Relaxed structures: Ta3Se4

Films of Ta3Se4 were cut with (0001) or (11-20) faces. Each has the bulk's composition, and bare surfaces. The in-plane lattice was held at the bulk's, and all atoms relaxed.

Ta3Se4 (P63/m), relaxed in PBEsol (VASP):
{"group": "P6_3/m", "cell": {"a": 10.02, "c": 3.394}, "sites": [["Se", "2d", "1/3", "2/3", 0.75], ["Se", "6h", 0.0649, 0.7233, 0.25], ["Ta", "6h", 0.1069, 0.4872, 0.25]]}

The (0001) surface of Ta3Se4 (P63/m), 8.5 Å film, relaxed in r2SCAN (VASP):
35
Lattice="10.1208 0 0 -5.0604 8.7648 0 0 0 19.7877" pbc="T T F"
Se 1.309 3.324 6.191
Se -2.837 5.969 6.191
Se 1.527 8.237 6.191
Se 5.06 2.922 6.391
Ta -0.993 4.39 6.8
Ta 1.755 5.71 6.8
Ta -0.762 7.429 6.8
Se 3.045 0.574 8.048
Se 8.101 2.35 8.048
Se 4.035 5.84 8.048
Ta 5.603 1.019 8.184
Ta 3.141 3.403 8.184
Ta 6.437 4.343 8.184
Se 0 5.843 8.476
Se 5.06 2.922 9.894
Se 1.201 3.05 9.894
Ta -1.399 4.123 9.894
Ta 2.189 5.492 9.894
Se -3.019 6.2 9.894
Ta -0.791 7.915 9.894
Se 1.819 8.28 9.894
Se 0 5.843 11.312
Ta 5.603 1.019 11.603
Ta 3.141 3.403 11.603
Ta 6.437 4.343 11.603
Se 3.045 0.574 11.74
Se 8.101 2.35 11.74
Se 4.035 5.84 11.74
Ta -0.993 4.39 12.987
Ta 1.755 5.71 12.987
Ta -0.762 7.429 12.987
Se 5.06 2.922 13.397
Se 1.309 3.324 13.597
Se -2.837 5.969 13.597
Se 1.527 8.237 13.597

The (0001) surface of Ta3Se4 (P63/m), 8.5 Å film, relaxed in PBEsol (VASP):
35
Lattice="10.02 0 0 -5.01 8.6776 0 0 0 19.7877" pbc="T T F"
Se 1.322 3.281 6.229
Se -2.83 5.892 6.229
Se 1.508 8.182 6.229
Se 5.01 2.893 6.368
Ta -0.973 4.313 6.829
Ta 1.761 5.679 6.829
Ta -0.789 7.364 6.829
Se 3.001 0.589 8.068
Se 8.009 2.305 8.068
Se 4.019 5.784 8.068
Ta 5.554 1.048 8.187
Ta 3.14 3.344 8.187
Ta 6.336 4.286 8.187
Se 0 5.785 8.486
Se 5.01 2.893 9.894
Se 1.2 3.045 9.894
Ta -1.342 4.055 9.894
Ta 2.169 5.488 9.894
Se -2.973 6.116 9.894
Ta -0.827 7.812 9.894
Se 1.773 8.194 9.894
Se 0 5.785 11.302
Ta 5.554 1.048 11.601
Ta 3.14 3.344 11.601
Ta 6.336 4.286 11.601
Se 3.001 0.589 11.72
Se 8.009 2.305 11.72
Se 4.019 5.784 11.72
Ta -0.973 4.313 12.959
Ta 1.761 5.679 12.959
Ta -0.789 7.364 12.959
Se 5.01 2.893 13.42
Se 1.322 3.281 13.558
Se -2.83 5.892 13.558
Se 1.508 8.182 13.558

The (11-20) surface of Ta3Se4 (P63/m), 10.0 Å film, relaxed in r2SCAN (VASP):
28
Lattice="17.5297 0 0 0 3.4393 0 0 0 22.0852" pbc="T T F"
Se 12.595 0.86 5.716
Se 0.442 0.86 6.721
Ta 3.229 0.86 7.003
Se 5.574 0.86 7.226
Ta 13.313 2.579 7.38
Ta 16.61 2.579 8.071
Se 14.724 0.86 8.66
Se 2.768 2.579 8.724
Ta 0.863 0.86 9.37
Se 11.798 2.579 9.492
Ta 4.447 0.86 9.831
Se 6.25 2.579 10.438
Ta 14.174 2.579 10.625
Se 16.986 2.579 10.677
Se 9.309 0.86 11.408
Ta 12.12 0.86 11.46
Se 2.515 0.86 11.647
Ta 4.318 2.579 12.254
Se 14.496 0.86 12.594
Ta 7.902 2.579 12.715
Se 5.997 0.86 13.361
Se 11.57 2.579 13.425
Ta 9.684 0.86 14.014
Ta 12.982 0.86 14.705
Se 3.19 2.579 14.859
Ta 5.535 2.579 15.082
Se 8.323 2.579 15.364
Se 13.7 2.579 16.369

The (11-20) surface of Ta3Se4 (P63/m), 10.0 Å film, relaxed in PBEsol (VASP):
28
Lattice="17.3552 0 0 0 3.3938 0 0 0 22.0852" pbc="T T F"
Se 12.462 0.848 5.676
Se 0.423 0.848 6.777
Ta 3.157 0.848 6.975
Se 5.512 0.848 7.3
Ta 13.13 2.545 7.373
Ta 16.417 2.545 8.127
Se 14.549 0.848 8.646
Se 2.74 2.545 8.718
Ta 0.887 0.848 9.416
Se 11.697 2.545 9.513
Ta 4.401 0.848 9.806
Se 6.192 2.545 10.46
Ta 14.07 2.545 10.608
Se 16.806 2.545 10.708
Se 9.227 0.848 11.377
Ta 11.962 0.848 11.477
Se 2.485 0.848 11.625
Ta 4.276 2.545 12.279
Se 14.336 0.848 12.573
Ta 7.79 2.545 12.669
Se 5.937 0.848 13.367
Se 11.484 2.545 13.439
Ta 9.616 0.848 13.958
Ta 12.902 0.848 14.712
Se 3.165 2.545 14.785
Ta 5.521 2.545 15.11
Se 8.255 2.545 15.308
Se 13.57 2.545 16.409
